Relaxed structures: Fm-3m SrSe(100) on I4/mcm SrS2(001)

2 cells of SrSe(100) on 1 of SrS2(001), with [010] along [010]; the film is strained by −2.4% and −2.4% in the plane and +0.9% along its normal. The learned potential PET-MAD placed the film on the substrate, for up to three pairs of terminations. DFT then relaxed up to 6 Å on each side of the interface, with the rest of the substrate held and the rest of the film rigid, and the same atoms of each slab alone.

The interface (20 S, 12 Se and 22 Sr atoms), relaxed in r2SCAN+rVV10:
54
Lattice="6.1029 0 0 0 6.1029 0 0 0 50.4" pbc="T T F"
S 2.316 0.745 6.599
S 3.786 5.364 6.598
Sr 3.056 3.053 8.222
Sr 0.003 6.098 8.214
S 0.743 2.308 10.069
S 5.358 3.8 10.076
S 3.799 0.743 10.174
S 2.304 5.358 10.174
Sr 0 0 12.043
Sr 3.051 3.051 12.043
S 2.308 0.743 13.951
S 5.359 2.308 13.951
S 0.743 3.795 13.951
S 3.795 5.359 13.951
Sr 0 0 15.86
Sr 3.051 3.051 15.86
S 3.795 0.743 17.769
S 0.743 2.308 17.769
S 5.359 3.795 17.769
S 2.308 5.359 17.769
Sr 0 0 19.678
Sr 3.051 3.051 19.678
S 2.305 0.745 21.54
S 3.799 5.357 21.54
S 5.357 2.303 21.651
S 0.747 3.799 21.651
Sr 0 0 23.519
Sr 3.052 3.051 23.514
S 3.79 0.741 25.082
S 2.313 5.36 25.081
Sr 4.53 1.486 28.041
Se 1.46 1.588 27.951
Se 4.633 4.519 27.955
Sr 1.563 4.621 28.04
Sr 1.505 1.543 31.117
Se 4.555 1.511 31.145
Se 1.538 4.596 31.145
Sr 4.588 4.564 31.118
Se 1.52 1.528 34.273
Sr 4.572 1.528 34.273
Sr 1.52 4.579 34.273
Se 4.572 4.579 34.273
Sr 1.52 1.528 37.426
Se 4.572 1.528 37.426
Se 1.52 4.579 37.426
Sr 4.572 4.579 37.426
Se 1.523 1.532 40.554
Sr 4.576 1.532 40.58
Sr 1.525 4.583 40.58
Se 4.575 4.584 40.554
Sr 1.523 1.533 43.64
Sr 4.574 4.584 43.64
Se 4.575 1.534 43.725
Se 1.523 4.585 43.725

The strained slab of Fm-3m SrSe(100) alone (12 Se and 12 Sr atoms), relaxed in r2SCAN+rVV10:
24
Lattice="6.1029 0 0 0 6.1029 0 0 0 28.8" pbc="T T F"
Se 1.519 1.533 6.525
Se 4.572 4.583 6.525
Sr 4.57 1.53 6.609
Sr 1.52 4.584 6.608
Sr 1.518 1.53 9.666
Se 4.569 1.53 9.694
Se 1.518 4.582 9.693
Sr 4.57 4.58 9.667
Se 1.517 1.527 12.822
Sr 4.568 1.527 12.822
Sr 1.517 4.578 12.822
Se 4.568 4.578 12.822
Sr 1.517 1.527 15.975
Se 4.568 1.527 15.975
Se 1.517 4.578 15.975
Sr 4.568 4.578 15.975
Se 1.519 1.531 19.104
Sr 4.572 1.531 19.13
Sr 1.521 4.583 19.13
Se 4.571 4.583 19.104
Sr 1.519 1.532 22.189
Sr 4.571 4.583 22.189
Se 4.571 1.533 22.275
Se 1.52 4.584 22.275
